Relaxed structures: amorphous B0.9Ba0.1O1.45 on GaN

The learned potential PET-MAD made the insulator by melting and quenching. DFT then relaxed each cell, the stacks only partly.

A periodic stack with two interfaces, and hydrogen caps where the channel is cut (B48Ba5Ga120H18N120O86), relaxed in r2SCAN:
397
Lattice="9.5674 5.5237 0 -9.5674 5.5237 0 0 0 48.1775" pbc="T T T"
Ga -1.563 2.722 0.037
Ga 6.343 5.546 0.019
Ga 0.02 5.572 0.037
Ga -1.615 8.277 0.021
Ga 0.008 10.973 0.01
Ga 1.561 2.739 0.056
Ga 3.227 5.461 0.055
Ga -4.801 8.255 0.112
N 3.142 1.82 0.648
N -4.764 4.59 0.562
N -1.519 4.578 0.649
N 1.604 4.586 0.612
N 7.921 4.594 0.633
N -3.2 7.307 0.625
N 3.164 7.321 0.566
N 0.029 1.782 0.653
N -3.163 1.859 0.68
N 4.778 4.579 0.704
N 0.004 7.373 0.667
N 1.616 10.111 0.711
Ga -4.78 4.604 2.549
Ga -3.185 1.845 2.604
Ga 0.004 1.828 2.604
Ga -7.97 4.602 2.608
Ga -1.587 4.601 2.592
Ga 1.595 4.602 2.607
Ga 4.786 4.604 2.631
Ga 7.964 4.603 2.583
Ga -6.39 7.355 2.604
Ga -3.185 7.351 2.584
Ga 0.004 7.372 2.6
Ga 3.181 7.366 2.566
N 0 0 3.237
N -4.784 2.762 3.237
N -1.595 2.762 3.237
N 1.595 2.762 3.237
N 4.784 2.762 3.237
N -6.378 5.524 3.237
N -3.189 5.524 3.237
N 0 5.524 3.237
N 3.189 5.524 3.237
N 6.378 5.524 3.237
N -1.595 8.286 3.237
N 1.595 8.286 3.237
Ga 0 0 5.194
Ga -4.784 2.762 5.194
Ga -1.595 2.762 5.194
Ga 1.595 2.762 5.194
Ga 4.784 2.762 5.194
Ga -6.378 5.524 5.194
Ga -3.189 5.524 5.194
Ga 0 5.524 5.194
Ga 3.189 5.524 5.194
Ga 6.378 5.524 5.194
Ga -1.595 8.286 5.194
Ga 1.595 8.286 5.194
N -3.189 1.841 5.835
N 0 1.841 5.835
N 3.189 1.841 5.835
N -7.973 4.603 5.835
N -4.784 4.603 5.835
N -1.595 4.603 5.835
N 1.595 4.603 5.835
N 4.784 4.603 5.835
N 7.973 4.603 5.835
N -3.189 7.365 5.835
N 0 7.365 5.835
N 3.189 7.365 5.835
Ga -3.189 1.841 7.792
Ga 0 1.841 7.792
Ga 3.189 1.841 7.792
Ga -7.973 4.603 7.792
Ga -4.784 4.603 7.792
Ga -1.595 4.603 7.792
Ga 1.595 4.603 7.792
Ga 4.784 4.603 7.792
Ga 7.973 4.603 7.792
Ga -3.189 7.365 7.792
Ga 0 7.365 7.792
Ga 3.189 7.365 7.792
N 0 0 8.432
N -4.784 2.762 8.432
N -1.595 2.762 8.432
N 1.595 2.762 8.432
N 4.784 2.762 8.432
N -6.378 5.524 8.432
N -3.189 5.524 8.432
N 0 5.524 8.432
N 3.189 5.524 8.432
N 6.378 5.524 8.432
N -1.595 8.286 8.432
N 1.595 8.286 8.432
Ga 0 0 10.389
Ga -4.784 2.762 10.389
Ga -1.595 2.762 10.389
Ga 1.595 2.762 10.389
Ga 4.784 2.762 10.389
Ga -6.378 5.524 10.389
Ga -3.189 5.524 10.389
Ga 0 5.524 10.389
Ga 3.189 5.524 10.389
Ga 6.378 5.524 10.389
Ga -1.595 8.286 10.389
Ga 1.595 8.286 10.389
N -3.189 1.841 11.029
N 0 1.841 11.029
N 3.189 1.841 11.029
N -7.973 4.603 11.029
N -4.784 4.603 11.029
N -1.595 4.603 11.029
N 1.595 4.603 11.029
N 4.784 4.603 11.029
N 7.973 4.603 11.029
N -3.189 7.365 11.029
N 0 7.365 11.029
N 3.189 7.365 11.029
H -3.189 1.841 12.049
H 0 1.841 12.049
H 3.189 1.841 12.049
H -7.973 4.603 12.049
H -1.595 4.603 12.049
H 4.784 4.603 12.049
H -3.189 7.365 12.049
H 0 7.365 12.049
H 3.189 7.365 12.049
H -3.189 1.841 16.009
H 0 1.841 16.009
H 3.189 1.841 16.009
H -7.973 4.603 16.009
H -1.595 4.603 16.009
H 4.784 4.603 16.009
H -3.189 7.365 16.009
H 0 7.365 16.009
H 3.189 7.365 16.009
N -3.189 1.841 17.029
N 0 1.841 17.029
N 3.189 1.841 17.029
N -7.973 4.603 17.029
N -4.784 4.603 17.029
N -1.595 4.603 17.029
N 1.595 4.603 17.029
N 4.784 4.603 17.029
N 7.973 4.603 17.029
N -3.189 7.365 17.029
N 0 7.365 17.029
N 3.189 7.365 17.029
Ga 0 0 17.669
Ga -4.784 2.762 17.669
Ga -1.595 2.762 17.669
Ga 1.595 2.762 17.669
Ga 4.784 2.762 17.669
Ga -6.378 5.524 17.669
Ga -3.189 5.524 17.669
Ga 0 5.524 17.669
Ga 3.189 5.524 17.669
Ga 6.378 5.524 17.669
Ga -1.595 8.286 17.669
Ga 1.595 8.286 17.669
N 0 0 19.626
N -4.784 2.762 19.626
N -1.595 2.762 19.626
N 1.595 2.762 19.626
N 4.784 2.762 19.626
N -6.378 5.524 19.626
N -3.189 5.524 19.626
N 0 5.524 19.626
N 3.189 5.524 19.626
N 6.378 5.524 19.626
N -1.595 8.286 19.626
N 1.595 8.286 19.626
Ga -3.189 1.841 20.266
Ga 0 1.841 20.266
Ga 3.189 1.841 20.266
Ga -7.973 4.603 20.266
Ga -4.784 4.603 20.266
Ga -1.595 4.603 20.266
Ga 1.595 4.603 20.266
Ga 4.784 4.603 20.266
Ga 7.973 4.603 20.266
Ga -3.189 7.365 20.266
Ga 0 7.365 20.266
Ga 3.189 7.365 20.266
N -3.189 1.841 22.223
N 0 1.841 22.223
N 3.189 1.841 22.223
N -7.973 4.603 22.223
N -4.784 4.603 22.223
N -1.595 4.603 22.223
N 1.595 4.603 22.223
N 4.784 4.603 22.223
N 7.973 4.603 22.223
N -3.189 7.365 22.223
N 0 7.365 22.223
N 3.189 7.365 22.223
Ga 0 0 22.863
Ga -4.784 2.762 22.863
Ga -1.595 2.762 22.863
Ga 1.595 2.762 22.863
Ga 4.784 2.762 22.863
Ga -6.378 5.524 22.863
Ga -3.189 5.524 22.863
Ga 0 5.524 22.863
Ga 3.189 5.524 22.863
Ga 6.378 5.524 22.863
Ga -1.595 8.286 22.863
Ga 1.595 8.286 22.863
N 0 0 24.82
N -4.784 2.762 24.82
N -1.595 2.762 24.82
N 1.595 2.762 24.82
N 4.784 2.762 24.82
N -6.378 5.524 24.82
N -3.189 5.524 24.82
N 0 5.524 24.82
N 3.189 5.524 24.82
N 6.378 5.524 24.82
N -1.595 8.286 24.82
N 1.595 8.286 24.82
Ga -4.785 4.603 25.448
Ga 4.785 4.624 25.43
Ga -3.191 1.842 25.499
Ga -0.013 1.843 25.456
Ga 3.191 1.845 25.452
Ga -1.593 4.597 25.476
Ga 1.597 4.614 25.463
Ga 7.976 4.605 25.481
Ga -3.206 7.39 25.471
Ga -0.002 7.365 25.472
Ga 3.202 7.363 25.458
Ga 1.599 10.106 25.511
N 4.807 4.72 27.319
N -0.046 1.839 27.395
N 3.164 1.867 27.399
N -4.784 4.646 27.375
N -1.635 4.611 27.433
N 1.566 4.63 27.389
N -0.047 7.364 27.422
N 3.257 7.387 27.362
N -3.283 7.491 27.433
N -3.186 1.852 27.467
N -1.552 10.136 27.461
N 1.611 10.054 27.532
Ga 0.033 0.022 28.029
Ga 1.552 2.79 27.96
Ga 4.633 2.961 28.021
Ga -6.354 5.549 28.042
Ga -3.232 5.604 27.96
Ga -4.777 2.812 28.053
Ga -1.617 2.777 28.136
Ga -0.047 5.514 28.059
Ga 3.168 5.546 28.123
Ga 6.387 5.526 28.07
Ga 1.618 8.087 28.117
Ga -1.626 8.29 28.055
O 3.607 4.109 29.442
O 2.071 6.724 29.495
O 1.361 2.67 29.766
O -4.95 3.091 29.848
O 6.424 5.025 29.813
O -3.215 5.824 29.761
O -1.583 2.507 29.939
O 0.058 5.504 29.901
O -6.315 5.779 29.854
O -1.773 7.765 29.942
O 0.516 0.431 30.054
O 0.084 9.201 30.073
B 1.348 5.775 30.218
B -2.429 6.622 30.455
B 1.129 1.649 30.556
B 0.852 10.214 30.559
B 2.979 4.025 30.675
B -4.43 3.753 30.911
B -6.385 4.965 30.919
B -0.968 8.612 30.935
B -2.279 2.578 31.082
B 6.719 4.824 31.106
O 2.073 4.973 31.081
O -7.631 4.485 31.349
O -3.187 3.563 31.412
O 3.422 3.079 31.561
O -5.269 4.605 31.641
O -1.811 9.577 31.557
O -2.302 6.412 31.816
O 1.474 1.664 31.886
O -0.377 7.782 31.972
O -2.135 1.599 32.063
O 5.897 5.369 32.111
B 2.705 2.243 32.369
B -1.201 6.874 32.514
B 6.262 6.574 32.602
O 3.134 1.819 33.545
O 5.5 7.266 33.497
O -1.145 6.403 33.805
Ba -4.109 6.364 33.908
Ba -8.491 6.136 34.442
B 4.619 7.11 34.531
O 3.507 7.868 34.669
B -0.948 7.235 34.88
O -5.756 4.753 35.038
O 6.767 4.665 35.256
O 0.301 7.44 35.404
O -2.034 7.918 35.366
O 4.909 6.211 35.539
B 3.229 8.977 35.496
B 0.583 8.771 35.61
O -0.441 9.698 35.576
O -0.038 2.476 35.73
O 1.823 9.256 35.757
B -1.827 9.31 35.885
B 6.027 5.543 35.954
B -0.48 3.61 36.067
B -5.026 4.727 36.271
O -0.936 4.725 36.411
O -4.123 5.612 36.601
O -5.527 3.519 36.811
O 6.308 5.802 37.294
O -1.97 9.326 37.367
B 7.058 4.877 38.003
Ba -2.093 6.471 38.003
Ba 4.093 7.188 38.69
O 7.141 5.108 39.35
O 4.765 4.669 39.558
O 2.521 5.139 39.81
O 0.068 4.996 39.979
O -2.804 5.375 40.016
O 1.325 7.047 40.005
B 3.58 4.412 40.222
B 6.059 4.431 40.158
B 0.412 8 40.227
O -3.14 8.538 40.218
B -0.241 3.702 40.323
B -2.76 4.127 40.333
O -0.923 7.737 40.299
O 0.862 9.319 40.334
O -1.623 3.296 40.397
B 1.272 5.622 40.42
O 0.662 2.767 40.625
O -4.022 3.432 40.594
O 3.23 9.133 40.684
B -1.969 8.407 40.878
B -5.093 4.18 41.017
B 1.991 9.514 41.123
Ba -0.573 0.802 41.179
O 3.58 3.513 41.231
O 6.103 5.078 41.476
O -5.037 5.348 41.664
O 1.326 5.644 41.95
B 2.742 2.878 42.088
O -1.759 9.064 42.085
O -6.63 7.051 42.235
O -7.851 4.583 42.301
B -5.382 6.472 42.337
B 6.941 4.57 42.402
B 1.498 4.808 42.942
O 1.942 3.532 43.004
O -4.397 7.034 43.106
O -2.113 2.064 43.346
O 7.153 5.284 43.542
B -7.607 4.577 43.666
B 6.648 6.542 43.78
B -2.013 3.261 44.038
B -4.127 7.987 44.035
O -6.347 4.871 44.106
O 4.496 3.476 44.327
O -3.072 4.06 44.286
O 1.228 5.276 44.337
O -0.72 3.56 44.449
O 5.502 6.812 44.426
O 0.898 9.848 44.43
O -0.745 6.789 44.54
O -2.877 7.964 44.564
B 0.254 6.089 45.042
B -1.744 7.583 45.214
B -3.366 4.827 45.401
B -5.928 5.232 45.368
B 4.051 3.651 45.612
O -4.594 5.382 45.604
B -0.36 3.065 45.672
B 1.613 4.596 45.705
B 5.381 6.849 45.809
B 0.808 9.708 45.823
O 3.009 4.632 46.014
O 0.987 3.333 46.095
O 0.688 5.707 46.335
O -1.257 2.431 46.426
O -2.476 5.089 46.388
O -6.781 5.542 46.361
O -1.467 7.952 46.449
O 4.88 7.987 46.356
O 1.411 8.597 46.353
O 0.008 10.618 46.429
O 4.508 2.804 46.519
O 5.769 5.726 46.481
Ga -3.122 5.473 48.095
Ga 1.568 8.319 48.137
Ga -6.403 5.501 48.154
Ga 4.798 8.248 48.151
